Relaxed structures from a DFT study of Al substituting for Ni at the coincidence interface of NiAl(110) with Ta-terminated WC-type TaN(0001)

They can include metastable forms and reference structures, such as a clean host or a free molecule. Learned potentials proposed many of the starting structures, and made any amorphous part.

A slab (Al79N60Ni77Ta80), relaxed in r2SCAN with the first 66 atoms held:
296
Lattice="-8.5906 8.0993 0 -5.7271 -12.149 0 0 0 34.22" pbc="T T F"
N -5.776 -12.077 13.678
N -7.926 -10.06 13.691
N -5.057 -9.253 13.666
N -7.192 -7.238 13.715
N -4.347 -6.405 13.658
N -9.377 -5.212 13.719
N -6.496 -4.389 13.7
N -3.619 -3.574 13.664
N -11.529 -3.186 13.681
N -8.662 -2.391 13.712
N -5.774 -1.571 13.706
N -2.891 -0.736 13.701
N -10.801 -0.348 13.687
N -7.946 0.446 13.712
N -5.075 1.257 13.721
N -10.095 2.502 13.665
N -7.24 3.281 13.685
N -4.354 4.089 13.689
N -9.35 5.323 13.689
N -6.504 6.116 13.692
Ta -6.258 -10.439 15.127
Ta -10.57 -6.49 15.116
Ta -4.807 -4.744 15.087
Ta -12.706 -4.4 15.136
Ta -1.972 -3.976 15.134
Ta -4.045 -1.955 15.143
Ta -12.017 -1.556 15.139
Ta -1.183 -1.141 15.142
Ta -11.3 1.288 15.13
Ta -8.502 2.066 15.136
Ta -8.389 -8.433 15.154
Ta -5.473 -7.631 15.151
Ta -7.681 -5.612 15.211
Ta -9.924 -3.611 15.167
Ta -6.971 -2.798 15.161
Ta -9.159 -0.771 15.153
Ta -6.274 0.002 15.209
Ta -3.388 0.92 15.209
Ta -5.632 2.887 15.154
Ta -7.689 4.861 15.161
Ni -6.776 -7.657 17.292
Ni -6.16 -3.87 17.343
Ni -3.618 -3.742 17.341
Ni -8.66 -3.427 17.311
Ni -9.226 4.608 17.335
Al -5 -9.488 17.447
Ni -9.249 -7.402 17.401
Al -4.876 -5.99 17.439
Ni -12.14 -3.371 17.392
Ni -11.786 0.283 17.415
Ni -0.622 0.339 17.368
Ni -8.971 0.642 17.386
Ni -6.026 4.74 17.429
Al -7.783 -9.829 17.483
Al -10.506 -5.218 17.467
Al -10.401 -1.681 17.462
Al -2.237 -1.731 17.526
Al -7.613 -1.33 17.498
Al -10.517 2.52 17.458
Al -7.501 2.811 17.491
Al -7.726 6.531 17.461
Al -5.051 -1.598 17.575
Ni -3.52 0.257 17.595
Ni -6.215 0.777 17.558
Al -4.656 2.576 17.6
Al -7.745 -5.571 17.841
Ta -6.258 -10.475 6.503
Ta -8.406 -8.45 6.508
Ta -5.543 -7.64 6.502
Ta -10.552 -6.427 6.507
Ta -7.691 -5.615 6.508
Ta -4.827 -4.804 6.502
Ta -12.7 -4.401 6.503
Ta -1.962 -3.995 6.5
Ta -9.836 -3.592 6.508
Ta -6.974 -2.78 6.509
Ta -4.111 -1.969 6.506
Ta -11.984 -1.566 6.502
Ta -1.247 -1.16 6.503
Ta -9.12 -0.757 6.507
Ta -6.257 0.054 6.511
Ta -3.395 0.865 6.509
Ta -11.268 1.269 6.5
Ta -8.404 2.077 6.505
Ta -5.541 2.887 6.509
Ta -7.688 4.913 6.504
N -5.781 -12.094 7.971
N -7.931 -10.069 7.976
N -5.066 -9.259 7.97
N -7.215 -7.233 7.976
N -4.35 -6.424 7.968
N -12.223 -6.021 7.973
N -9.361 -5.211 7.978
N -6.5 -4.399 7.976
N -3.634 -3.587 7.97
N -11.507 -3.186 7.972
N -8.645 -2.376 7.978
N -5.783 -1.565 7.979
N -2.918 -0.753 7.975
N -10.791 -0.351 7.971
N -7.928 0.458 7.977
N -5.066 1.268 7.98
N -10.076 2.485 7.969
N -7.212 3.293 7.975
N -4.35 4.103 7.978
N -9.36 5.32 7.97
Ta -6.262 -10.47 9.376
Ta -8.41 -8.447 9.384
Ta -5.546 -7.635 9.376
Ta -10.557 -6.424 9.383
Ta -7.695 -5.612 9.387
Ta -4.831 -4.8 9.374
Ta -12.704 -4.398 9.377
Ta -1.966 -3.99 9.372
Ta -9.841 -3.589 9.384
Ta -6.978 -2.778 9.386
Ta -4.114 -1.965 9.381
Ta -11.988 -1.563 9.375
Ta -1.25 -1.155 9.378
Ta -9.125 -0.754 9.383
Ta -6.262 0.056 9.389
Ta -3.398 0.868 9.387
Ta -11.272 1.273 9.372
Ta -8.409 2.08 9.379
Ta -5.546 2.889 9.386
Ta -7.693 4.916 9.378
N -5.781 -12.09 10.821
N -7.933 -10.067 10.83
N -5.067 -9.255 10.82
N -7.217 -7.228 10.833
N -4.351 -6.42 10.815
N -9.36 -5.211 10.836
N -6.505 -4.399 10.831
N -3.634 -3.581 10.818
N -11.509 -3.185 10.825
N -8.648 -2.376 10.834
N -5.784 -1.563 10.836
N -2.918 -0.748 10.831
N -10.793 -0.349 10.823
N -7.93 0.457 10.834
N -5.067 1.267 10.839
N -10.078 2.487 10.818
N -7.216 3.291 10.829
N -4.353 4.099 10.832
N -9.36 5.325 10.822
N -6.499 6.127 10.825
Ta -4.83 -4.795 12.249
Ta -6.259 -10.466 12.259
Ta -8.408 -8.447 12.274
Ta -5.544 -7.629 12.261
Ta -10.557 -6.43 12.267
Ta -7.694 -5.613 12.292
Ta -12.704 -4.401 12.261
Ta -1.963 -3.984 12.253
Ta -9.842 -3.593 12.277
Ta -6.981 -2.778 12.279
Ta -4.11 -1.957 12.27
Ta -11.988 -1.561 12.26
Ta -1.246 -1.15 12.267
Ta -9.127 -0.759 12.274
Ta -6.261 0.051 12.289
Ta -3.397 0.869 12.286
Ta -11.273 1.277 12.254
Ta -8.413 2.075 12.266
Ta -5.548 2.88 12.277
Ta -7.694 4.914 12.266
Ni -3.434 -5.672 19.426
Al -13.466 -3.56 19.447
Ni -11.993 -1.538 19.422
Ni -6.353 -9.679 19.491
Al -4.871 -7.684 19.481
Al -10.544 -7.569 19.544
Ni -11.951 -5.511 19.459
Al -4.857 -3.615 19.497
Al -2.025 -3.606 19.46
Al -10.515 -3.494 19.488
Ni -9.028 -1.501 19.503
Al -2.008 0.426 19.515
Al -10.5 0.481 19.456
Al -7.671 0.563 19.529
Ni -9.088 2.552 19.456
Al -7.675 4.611 19.465
Ni -9.183 6.55 19.46
Al -7.75 -7.638 19.558
Ni -6.208 -5.632 19.614
Al -7.642 -3.537 19.554
Ni -3.51 -1.572 19.586
Ni -6.284 -1.501 19.614
Al -4.863 0.506 19.599
Ni -3.387 2.478 19.61
Ni -6.217 2.578 19.576
Ni -9.195 -5.557 19.658
Al -4.838 -9.638 21.492
Ni -6.257 -7.601 21.542
Ni -12.011 -3.54 21.479
Ni -3.413 -3.529 21.516
Al -10.555 -1.542 21.495
Al -1.974 -1.537 21.534
Ni -11.971 0.466 21.475
Ni -9.136 0.493 21.53
Ni -0.544 0.484 21.514
Al -10.567 2.518 21.491
Al -7.723 2.535 21.545
Ni -9.146 4.548 21.471
Ni -6.282 4.527 21.541
Al -7.707 6.569 21.498
Al -7.691 -9.631 21.578
Ni -9.142 -7.589 21.6
Al -10.606 -5.575 21.59
Al -7.688 -5.588 21.587
Al -4.792 -5.598 21.559
Ni -9.128 -3.579 21.552
Ni -6.246 -3.576 21.572
Al -7.709 -1.536 21.583
Al -4.859 -1.524 21.6
Ni -6.295 0.518 21.602
Ni -3.408 0.485 21.593
Al -4.838 2.525 21.603
Al -4.804 -7.61 23.544
Al -13.421 -3.566 23.534
Al -1.974 -3.545 23.541
Ni -11.991 -1.559 23.531
Al -10.578 0.48 23.541
Ni -6.231 -9.629 23.564
Al -7.672 -7.607 23.589
Ni -12.027 -5.602 23.58
Ni -9.124 -5.598 23.616
Ni -6.241 -5.577 23.597
Ni -3.381 -5.571 23.557
Al -10.574 -3.581 23.551
Al -7.694 -3.568 23.582
Al -4.814 -3.546 23.576
Ni -9.162 -1.557 23.561
Ni -6.277 -1.534 23.595
Ni -3.391 -1.491 23.576
Al -7.74 0.485 23.585
Al -4.854 0.508 23.598
Al -1.956 0.511 23.567
Ni -9.16 2.51 23.567
Ni -6.319 2.509 23.609
Ni -3.4 2.531 23.601
Al -7.737 4.538 23.554
Al -4.86 4.535 23.593
Ni -9.134 6.582 23.559
Al -7.684 -9.618 25.584
Al -4.821 -9.649 25.577
Ni -9.119 -7.6 25.584
Ni -6.208 -7.596 25.582
Al -10.583 -5.607 25.599
Al -4.788 -5.581 25.588
Ni -11.999 -3.579 25.56
Ni -9.124 -3.598 25.574
Ni -6.236 -3.572 25.586
Ni -3.396 -3.529 25.577
Al -10.561 -1.569 25.578
Al -7.718 -1.545 25.576
Al -4.85 -1.505 25.598
Al -1.965 -1.512 25.59
Ni -11.98 0.469 25.574
Ni -9.183 0.492 25.587
Ni -6.319 0.509 25.589
Ni -3.398 0.507 25.572
Ni -0.525 0.495 25.567
Al -10.595 2.519 25.587
Al -7.766 2.515 25.649
Al -4.846 2.521 25.607
Ni -9.173 4.532 25.581
Ni -6.313 4.513 25.584
Al -7.71 6.55 25.583
Al -7.653 -5.595 25.652
Ni -6.294 -9.678 27.497
Ni -12.018 -5.608 27.512
Ni -9.16 -5.609 27.51
Ni -11.981 -1.603 27.487
Ni -9.094 -1.598 27.5
Ni -6.335 -1.487 27.502
Ni -3.411 -1.47 27.492
Ni -6.269 2.522 27.517
Ni -3.387 2.528 27.502
Ni -9.089 6.608 27.507
Ni -6.087 -5.591 27.562
Ni -9.312 2.515 27.577
Al -4.856 -7.764 27.696
Al -7.672 -7.601 27.684
Al -13.412 -3.565 27.694
Al -10.558 -3.598 27.69
Al -7.678 -3.604 27.69
Al -4.875 -3.404 27.691
Al -1.944 -3.404 27.697
Al -10.532 0.331 27.7
Al -7.744 0.519 27.7
Al -4.853 0.516 27.684
Al -1.978 0.496 27.691
Al -7.733 4.522 27.697
Al -4.845 4.53 27.695
Al -3.401 -5.583 28.049

A slab (Al79N60Ni77Ta80), relaxed in r2SCAN with the first 66 atoms held:
296
Lattice="-8.5906 8.0993 0 -5.7271 -12.149 0 0 0 34.22" pbc="T T F"
N -5.776 -12.077 13.678
N -7.926 -10.06 13.691
N -5.057 -9.253 13.666
N -7.192 -7.238 13.715
N -4.347 -6.405 13.658
N -9.377 -5.212 13.719
N -6.496 -4.389 13.7
N -3.619 -3.574 13.664
N -11.529 -3.186 13.681
N -8.662 -2.391 13.712
N -5.774 -1.571 13.706
N -2.891 -0.736 13.701
N -10.801 -0.348 13.687
N -7.946 0.446 13.712
N -5.075 1.257 13.721
N -10.095 2.502 13.665
N -7.24 3.281 13.685
N -4.354 4.089 13.689
N -9.35 5.323 13.689
N -6.504 6.116 13.692
Ta -6.258 -10.439 15.127
Ta -10.57 -6.49 15.116
Ta -4.807 -4.744 15.087
Ta -12.706 -4.4 15.136
Ta -1.972 -3.976 15.134
Ta -4.045 -1.955 15.143
Ta -12.017 -1.556 15.139
Ta -1.183 -1.141 15.142
Ta -11.3 1.288 15.13
Ta -8.502 2.066 15.136
Ta -8.389 -8.433 15.154
Ta -5.473 -7.631 15.151
Ta -7.681 -5.612 15.211
Ta -9.924 -3.611 15.167
Ta -6.971 -2.798 15.161
Ta -9.159 -0.771 15.153
Ta -6.274 0.002 15.209
Ta -3.388 0.92 15.209
Ta -5.632 2.887 15.154
Ta -7.689 4.861 15.161
Ni -6.776 -7.657 17.292
Ni -6.16 -3.87 17.343
Ni -3.618 -3.742 17.341
Ni -8.66 -3.427 17.311
Ni -9.226 4.608 17.335
Al -5 -9.488 17.447
Ni -9.249 -7.402 17.401
Al -4.876 -5.99 17.439
Ni -12.14 -3.371 17.392
Ni -11.786 0.283 17.415
Ni -0.622 0.339 17.368
Ni -8.971 0.642 17.386
Ni -6.026 4.74 17.429
Al -7.783 -9.829 17.483
Al -10.506 -5.218 17.467
Al -10.401 -1.681 17.462
Al -2.237 -1.731 17.526
Al -7.613 -1.33 17.498
Al -10.517 2.52 17.458
Al -7.501 2.811 17.491
Al -7.726 6.531 17.461
Al -5.051 -1.598 17.575
Ni -3.52 0.257 17.595
Ni -6.215 0.777 17.558
Al -4.656 2.576 17.6
Al -7.745 -5.571 17.841
Ta -6.258 -10.475 6.503
Ta -8.406 -8.45 6.508
Ta -5.543 -7.64 6.502
Ta -10.552 -6.427 6.508
Ta -7.691 -5.615 6.509
Ta -4.827 -4.804 6.502
Ta -12.7 -4.402 6.503
Ta -1.962 -3.995 6.5
Ta -9.836 -3.592 6.508
Ta -6.974 -2.78 6.509
Ta -4.111 -1.969 6.506
Ta -11.984 -1.567 6.502
Ta -1.247 -1.16 6.503
Ta -9.119 -0.757 6.507
Ta -6.257 0.053 6.511
Ta -3.395 0.864 6.509
Ta -11.268 1.269 6.5
Ta -8.404 2.077 6.505
Ta -5.541 2.887 6.509
Ta -7.688 4.912 6.504
N -5.781 -12.094 7.971
N -7.931 -10.069 7.976
N -5.065 -9.259 7.97
N -7.215 -7.234 7.976
N -4.35 -6.424 7.968
N -12.223 -6.021 7.973
N -9.361 -5.211 7.978
N -6.5 -4.399 7.976
N -3.634 -3.587 7.97
N -11.507 -3.186 7.973
N -8.645 -2.376 7.978
N -5.783 -1.565 7.979
N -2.918 -0.753 7.975
N -10.791 -0.351 7.971
N -7.928 0.458 7.977
N -5.066 1.268 7.98
N -10.075 2.485 7.969
N -7.212 3.293 7.975
N -4.35 4.103 7.978
N -9.36 5.32 7.97
Ta -6.262 -10.47 9.376
Ta -8.41 -8.447 9.384
Ta -5.546 -7.635 9.376
Ta -10.557 -6.425 9.383
Ta -7.694 -5.612 9.387
Ta -4.831 -4.8 9.374
Ta -12.704 -4.398 9.377
Ta -1.965 -3.99 9.372
Ta -9.841 -3.589 9.384
Ta -6.978 -2.778 9.386
Ta -4.114 -1.965 9.381
Ta -11.988 -1.563 9.375
Ta -1.249 -1.156 9.378
Ta -9.125 -0.754 9.383
Ta -6.262 0.056 9.389
Ta -3.398 0.868 9.387
Ta -11.272 1.273 9.372
Ta -8.409 2.08 9.379
Ta -5.546 2.889 9.386
Ta -7.693 4.916 9.378
N -5.781 -12.09 10.821
N -7.933 -10.067 10.83
N -5.067 -9.255 10.82
N -7.216 -7.228 10.833
N -4.351 -6.42 10.815
N -9.36 -5.211 10.836
N -6.505 -4.399 10.831
N -3.634 -3.581 10.818
N -11.509 -3.185 10.825
N -8.648 -2.376 10.834
N -5.784 -1.563 10.836
N -2.918 -0.748 10.831
N -10.793 -0.349 10.823
N -7.93 0.457 10.834
N -5.067 1.267 10.839
N -10.078 2.487 10.818
N -7.216 3.291 10.829
N -4.353 4.099 10.832
N -9.36 5.324 10.822
N -6.499 6.127 10.825
Ta -4.83 -4.795 12.249
Ta -6.259 -10.466 12.259
Ta -8.408 -8.447 12.274
Ta -5.544 -7.629 12.261
Ta -10.557 -6.43 12.267
Ta -7.694 -5.613 12.292
Ta -12.704 -4.401 12.261
Ta -1.963 -3.984 12.253
Ta -9.842 -3.593 12.277
Ta -6.981 -2.778 12.279
Ta -4.109 -1.957 12.27
Ta -11.988 -1.561 12.26
Ta -1.246 -1.15 12.267
Ta -9.127 -0.759 12.274
Ta -6.261 0.051 12.289
Ta -3.396 0.869 12.286
Ta -11.273 1.277 12.254
Ta -8.412 2.075 12.266
Ta -5.548 2.88 12.277
Ta -7.694 4.913 12.266
Ni -3.436 -5.671 19.427
Al -13.469 -3.558 19.448
Ni -11.996 -1.536 19.423
Ni -6.355 -9.677 19.492
Al -4.877 -7.682 19.477
Al -10.542 -7.563 19.539
Ni -11.954 -5.511 19.459
Al -4.856 -3.611 19.499
Al -2.027 -3.606 19.459
Al -10.52 -3.49 19.488
Ni -9.029 -1.497 19.511
Al -2.008 0.427 19.517
Al -10.5 0.482 19.456
Al -7.67 0.564 19.528
Ni -9.09 2.551 19.459
Al -7.677 4.612 19.463
Ni -9.186 6.546 19.466
Al -7.746 -7.631 19.558
Ni -6.207 -5.626 19.615
Al -7.641 -3.532 19.554
Ni -3.507 -1.57 19.589
Ni -6.282 -1.495 19.618
Al -4.855 0.51 19.594
Ni -3.381 2.49 19.604
Ni -6.215 2.582 19.572
Ni -9.194 -5.547 19.659
Al -4.842 -9.632 21.497
Ni -6.256 -7.594 21.546
Ni -12.017 -3.535 21.481
Ni -3.409 -3.528 21.521
Al -10.557 -1.539 21.504
Al -1.978 -1.531 21.544
Ni -11.984 0.47 21.461
Ni -9.133 0.497 21.532
Ni -0.548 0.491 21.519
Al -10.566 2.523 21.49
Al -7.721 2.541 21.541
Ni -6.282 4.532 21.533
Ni -9.147 4.553 21.47
Al -7.71 6.576 21.502
Al -7.69 -9.626 21.579
Ni -9.14 -7.581 21.588
Al -10.613 -5.568 21.586
Al -7.686 -5.58 21.587
Al -4.793 -5.592 21.56
Ni -9.133 -3.575 21.551
Ni -6.247 -3.57 21.576
Al -7.71 -1.533 21.588
Al -4.854 -1.521 21.607
Ni -6.274 0.524 21.584
Ni -3.407 0.492 21.596
Al -4.829 2.532 21.593
Al -13.43 -3.552 23.54
Al -1.971 -3.534 23.542
Ni -11.999 -1.535 23.545
Al -10.596 0.493 23.503
Al -7.702 0.493 23.547
Al -7.725 4.554 23.545
Ni -6.237 -9.611 23.571
Al -7.685 -7.597 23.579
Al -4.805 -7.597 23.56
Ni -12.029 -5.587 23.588
Ni -9.14 -5.583 23.6
Ni -6.236 -5.573 23.603
Ni -3.381 -5.561 23.559
Al -10.587 -3.567 23.551
Al -7.7 -3.565 23.578
Al -4.817 -3.544 23.577
Ni -9.156 -1.539 23.596
Ni -6.277 -1.535 23.601
Ni -3.397 -1.498 23.604
Al -4.852 0.508 23.61
Al -1.958 0.515 23.574
Ni -9.156 2.516 23.58
Ni -6.296 2.522 23.582
Ni -3.406 2.536 23.599
Al -4.856 4.549 23.581
Ni -9.131 6.588 23.568
Ni -6.261 -11.641 25.578
Al -7.688 -9.614 25.598
Al -4.83 -9.614 25.596
Ni -9.132 -7.597 25.577
Ni -6.25 -7.594 25.571
Al -10.575 -5.574 25.608
Al -7.694 -5.578 25.611
Al -4.808 -5.59 25.608
Ni -12.044 -3.581 25.576
Ni -9.143 -3.569 25.573
Ni -6.228 -3.577 25.59
Ni -3.422 -3.507 25.588
Al -10.636 -1.634 25.592
Al -7.653 -1.623 25.611
Al -4.844 -1.499 25.622
Al -1.966 -1.514 25.609
Ni -11.913 0.494 25.593
Ni -6.354 0.502 25.609
Ni -3.39 0.51 25.584
Al -4.845 2.52 25.612
Al -10.626 2.624 25.596
Al -7.666 2.612 25.603
Ni -9.147 4.559 25.569
Ni -6.262 4.565 25.585
Al -7.721 6.562 25.607
Al -9.164 0.49 25.787
Ni -6.267 -9.622 27.512
Ni -12.01 -5.58 27.522
Ni -9.136 -5.567 27.518
Ni -6.255 -5.574 27.516
Ni -3.408 -5.573 27.548
Ni -12.012 -1.536 27.534
Ni -9.148 -1.458 27.491
Ni -6.262 -1.53 27.548
Ni -3.398 -1.517 27.526
Ni -9.151 2.443 27.498
Ni -6.268 2.531 27.535
Ni -3.392 2.529 27.511
Ni -9.138 6.567 27.532
Al -7.698 -7.593 27.694
Al -4.847 -7.602 27.698
Al -13.435 -3.555 27.709
Al -10.571 -3.553 27.698
Al -1.97 -3.553 27.706
Al -7.707 -3.549 27.695
Al -4.831 -3.547 27.715
Al -4.825 0.507 27.698
Al -1.965 0.504 27.705
Al -7.717 4.539 27.701
Al -4.835 4.552 27.698
Al -7.61 0.497 27.939
Al -10.673 0.49 27.961

A slab (Al79N60Ni77Ta80), relaxed in r2SCAN with the first 66 atoms held:
296
Lattice="-8.5906 8.0993 0 -5.7271 -12.149 0 0 0 34.22" pbc="T T F"
N -5.776 -12.077 13.678
N -7.926 -10.06 13.691
N -5.057 -9.253 13.666
N -7.192 -7.238 13.715
N -4.347 -6.405 13.658
N -9.377 -5.212 13.719
N -6.496 -4.389 13.7
N -3.619 -3.574 13.664
N -11.529 -3.186 13.681
N -8.662 -2.391 13.712
N -5.774 -1.571 13.706
N -2.891 -0.736 13.701
N -10.801 -0.348 13.687
N -7.946 0.446 13.712
N -5.075 1.257 13.721
N -10.095 2.502 13.665
N -7.24 3.281 13.685
N -4.354 4.089 13.689
N -9.35 5.323 13.689
N -6.504 6.116 13.692
Ta -6.258 -10.439 15.127
Ta -10.57 -6.49 15.116
Ta -4.807 -4.744 15.087
Ta -12.706 -4.4 15.136
Ta -1.972 -3.976 15.134
Ta -4.045 -1.955 15.143
Ta -12.017 -1.556 15.139
Ta -1.183 -1.141 15.142
Ta -11.3 1.288 15.13
Ta -8.502 2.066 15.136
Ta -8.389 -8.433 15.154
Ta -5.473 -7.631 15.151
Ta -7.681 -5.612 15.211
Ta -9.924 -3.611 15.167
Ta -6.971 -2.798 15.161
Ta -9.159 -0.771 15.153
Ta -6.274 0.002 15.209
Ta -3.388 0.92 15.209
Ta -5.632 2.887 15.154
Ta -7.689 4.861 15.161
Ni -6.776 -7.657 17.292
Ni -6.16 -3.87 17.343
Ni -3.618 -3.742 17.341
Ni -8.66 -3.427 17.311
Ni -9.226 4.608 17.335
Al -5 -9.488 17.447
Ni -9.249 -7.402 17.401
Al -4.876 -5.99 17.439
Ni -12.14 -3.371 17.392
Ni -11.786 0.283 17.415
Ni -0.622 0.339 17.368
Ni -8.971 0.642 17.386
Ni -6.026 4.74 17.429
Al -7.783 -9.829 17.483
Al -10.506 -5.218 17.467
Al -10.401 -1.681 17.462
Al -2.237 -1.731 17.526
Al -7.613 -1.33 17.498
Al -10.517 2.52 17.458
Al -7.501 2.811 17.491
Al -7.726 6.531 17.461
Al -5.051 -1.598 17.575
Ni -3.52 0.257 17.595
Ni -6.215 0.777 17.558
Al -4.656 2.576 17.6
Al -7.745 -5.571 17.841
Ta -6.258 -10.475 6.503
Ta -8.406 -8.45 6.508
Ta -5.543 -7.64 6.502
Ta -10.552 -6.427 6.508
Ta -7.691 -5.615 6.509
Ta -4.827 -4.804 6.502
Ta -12.7 -4.401 6.503
Ta -1.962 -3.995 6.5
Ta -9.836 -3.592 6.508
Ta -6.974 -2.78 6.509
Ta -4.111 -1.969 6.506
Ta -11.984 -1.566 6.502
Ta -1.247 -1.16 6.503
Ta -9.12 -0.757 6.507
Ta -6.257 0.054 6.511
Ta -3.395 0.865 6.509
Ta -11.268 1.269 6.5
Ta -8.404 2.077 6.505
Ta -5.541 2.887 6.509
Ta -7.688 4.913 6.504
N -5.781 -12.094 7.971
N -7.931 -10.069 7.976
N -5.066 -9.259 7.97
N -7.215 -7.234 7.976
N -4.35 -6.424 7.968
N -12.223 -6.021 7.973
N -9.361 -5.211 7.978
N -6.5 -4.399 7.976
N -3.634 -3.587 7.97
N -11.507 -3.186 7.973
N -8.645 -2.376 7.978
N -5.783 -1.565 7.979
N -2.918 -0.753 7.975
N -10.791 -0.351 7.971
N -7.928 0.458 7.977
N -5.066 1.268 7.98
N -10.075 2.485 7.969
N -7.212 3.293 7.975
N -4.35 4.103 7.978
N -9.36 5.32 7.97
Ta -6.262 -10.47 9.376
Ta -8.41 -8.447 9.384
Ta -5.546 -7.635 9.376
Ta -10.557 -6.424 9.383
Ta -7.695 -5.612 9.387
Ta -4.831 -4.8 9.374
Ta -12.704 -4.398 9.377
Ta -1.965 -3.99 9.372
Ta -9.841 -3.589 9.384
Ta -6.978 -2.778 9.386
Ta -4.114 -1.965 9.381
Ta -11.988 -1.562 9.375
Ta -1.249 -1.155 9.378
Ta -9.125 -0.754 9.383
Ta -6.262 0.056 9.389
Ta -3.398 0.868 9.387
Ta -11.272 1.273 9.372
Ta -8.409 2.08 9.379
Ta -5.546 2.889 9.386
Ta -7.693 4.916 9.378
N -5.781 -12.09 10.821
N -7.933 -10.067 10.83
N -5.067 -9.255 10.82
N -7.216 -7.228 10.833
N -4.351 -6.42 10.815
N -9.36 -5.211 10.836
N -6.505 -4.399 10.831
N -3.634 -3.581 10.818
N -11.509 -3.185 10.825
N -8.648 -2.376 10.834
N -5.784 -1.563 10.836
N -2.918 -0.748 10.831
N -10.793 -0.349 10.823
N -7.93 0.457 10.834
N -5.067 1.267 10.839
N -10.078 2.487 10.818
N -7.216 3.291 10.829
N -4.353 4.099 10.832
N -9.36 5.325 10.822
N -6.499 6.127 10.825
Ta -4.83 -4.795 12.249
Ta -6.259 -10.466 12.259
Ta -8.408 -8.447 12.274
Ta -5.544 -7.629 12.261
Ta -10.557 -6.43 12.267
Ta -7.693 -5.613 12.292
Ta -12.704 -4.401 12.261
Ta -1.963 -3.984 12.253
Ta -9.842 -3.593 12.277
Ta -6.981 -2.778 12.279
Ta -4.11 -1.957 12.27
Ta -11.988 -1.561 12.26
Ta -1.246 -1.15 12.267
Ta -9.127 -0.759 12.274
Ta -6.261 0.051 12.289
Ta -3.397 0.869 12.286
Ta -11.273 1.277 12.254
Ta -8.413 2.075 12.266
Ta -5.548 2.88 12.277
Ta -7.694 4.914 12.266
Ni -3.435 -5.664 19.434
Al -13.465 -3.558 19.443
Ni -11.994 -1.537 19.424
Ni -6.353 -9.675 19.491
Al -4.869 -7.68 19.484
Al -10.544 -7.568 19.537
Ni -11.953 -5.516 19.455
Al -4.858 -3.612 19.5
Al -2.026 -3.605 19.459
Al -10.52 -3.493 19.489
Ni -9.032 -1.502 19.509
Al -2.008 0.427 19.514
Al -10.501 0.483 19.46
Al -7.674 0.562 19.526
Ni -9.09 2.555 19.456
Al -7.678 4.611 19.462
Ni -9.185 6.551 19.459
Al -7.747 -7.633 19.557
Ni -6.207 -5.629 19.619
Al -7.644 -3.536 19.557
Ni -3.508 -1.568 19.591
Ni -6.283 -1.5 19.619
Al -4.86 0.506 19.598
Ni -3.384 2.484 19.607
Ni -6.215 2.578 19.571
Ni -9.197 -5.559 19.658
Al -4.84 -9.629 21.497
Ni -6.262 -7.592 21.546
Ni -12.022 -3.535 21.481
Ni -3.408 -3.536 21.518
Al -10.561 -1.537 21.505
Al -1.976 -1.539 21.541
Ni -11.97 0.47 21.482
Ni -9.131 0.492 21.538
Ni -0.534 0.489 21.5
Al -10.562 2.516 21.494
Al -7.721 2.535 21.538
Ni -9.145 4.55 21.467
Ni -6.28 4.527 21.528
Al -7.708 6.572 21.494
Al -7.695 -9.623 21.579
Ni -9.147 -7.577 21.588
Al -10.618 -5.565 21.584
Al -7.692 -5.578 21.588
Al -4.792 -5.595 21.565
Ni -9.14 -3.571 21.55
Ni -6.246 -3.575 21.581
Al -7.71 -1.537 21.586
Al -4.852 -1.53 21.61
Ni -6.299 0.516 21.584
Ni -3.403 0.486 21.593
Al -4.828 2.528 21.597
Al -4.809 -7.594 23.546
Al -1.957 -3.557 23.54
Al -10.572 0.488 23.546
Al -1.928 0.51 23.534
Al -7.725 4.541 23.538
Ni -6.241 -9.608 23.564
Al -7.689 -7.592 23.581
Ni -12.04 -5.584 23.582
Ni -9.154 -5.587 23.599
Ni -6.248 -5.569 23.606
Ni -3.374 -5.568 23.571
Al -10.591 -3.561 23.551
Al -7.715 -3.564 23.578
Al -4.816 -3.556 23.582
Al -13.434 -3.549 23.552
Ni -12.003 -1.533 23.555
Ni -9.156 -1.543 23.578
Ni -6.281 -1.549 23.604
Ni -3.384 -1.506 23.622
Al -7.714 0.48 23.594
Al -4.869 0.497 23.564
Ni -9.143 2.5 23.572
Ni -6.301 2.511 23.579
Ni -3.402 2.528 23.624
Al -4.869 4.548 23.581
Ni -9.123 6.578 23.553
Al -4.828 -9.629 25.598
Al -7.625 -9.522 25.602
Ni -9.151 -7.6 25.58
Ni -6.21 -7.567 25.576
Al -10.592 -5.587 25.604
Al -7.712 -5.592 25.614
Al -4.805 -5.562 25.607
Ni -12.007 -3.552 25.57
Ni -9.162 -3.569 25.571
Ni -6.3 -3.584 25.587
Ni -3.374 -3.548 25.578
Al -4.895 -1.619 25.619
Al -1.892 -1.617 25.601
Al -10.577 -1.539 25.592
Al -7.72 -1.539 25.612
Ni -11.982 0.492 25.572
Ni -9.156 0.481 25.582
Ni -6.228 0.483 25.61
Ni -0.596 0.507 25.6
Al -10.559 2.518 25.602
Al -7.713 2.491 25.609
Al -4.914 2.601 25.61
Ni -9.102 4.513 25.576
Ni -6.332 4.557 25.583
Al -7.717 6.587 25.605
Al -3.384 0.5 25.78
Ni -6.241 -9.614 27.536
Ni -12.013 -5.584 27.525
Ni -9.158 -5.601 27.517
Ni -6.256 -5.577 27.511
Ni -3.387 -5.564 27.53
Ni -11.99 -1.53 27.516
Ni -9.157 -1.541 27.517
Ni -6.301 -1.548 27.54
Ni -3.385 -1.45 27.491
Ni -3.402 2.448 27.486
Ni -9.14 2.511 27.529
Ni -6.305 2.515 27.545
Ni -9.114 6.574 27.55
Al -7.698 -7.605 27.689
Al -4.821 -7.593 27.706
Al -10.571 -3.567 27.703
Al -7.722 -3.571 27.699
Al -13.41 -3.548 27.703
Al -4.828 -3.546 27.695
Al -1.967 -3.544 27.705
Al -10.576 0.494 27.709
Al -7.728 0.48 27.706
Al -7.713 4.54 27.721
Al -4.85 4.53 27.694
Al -4.943 0.488 27.923
Al -1.867 0.509 27.948
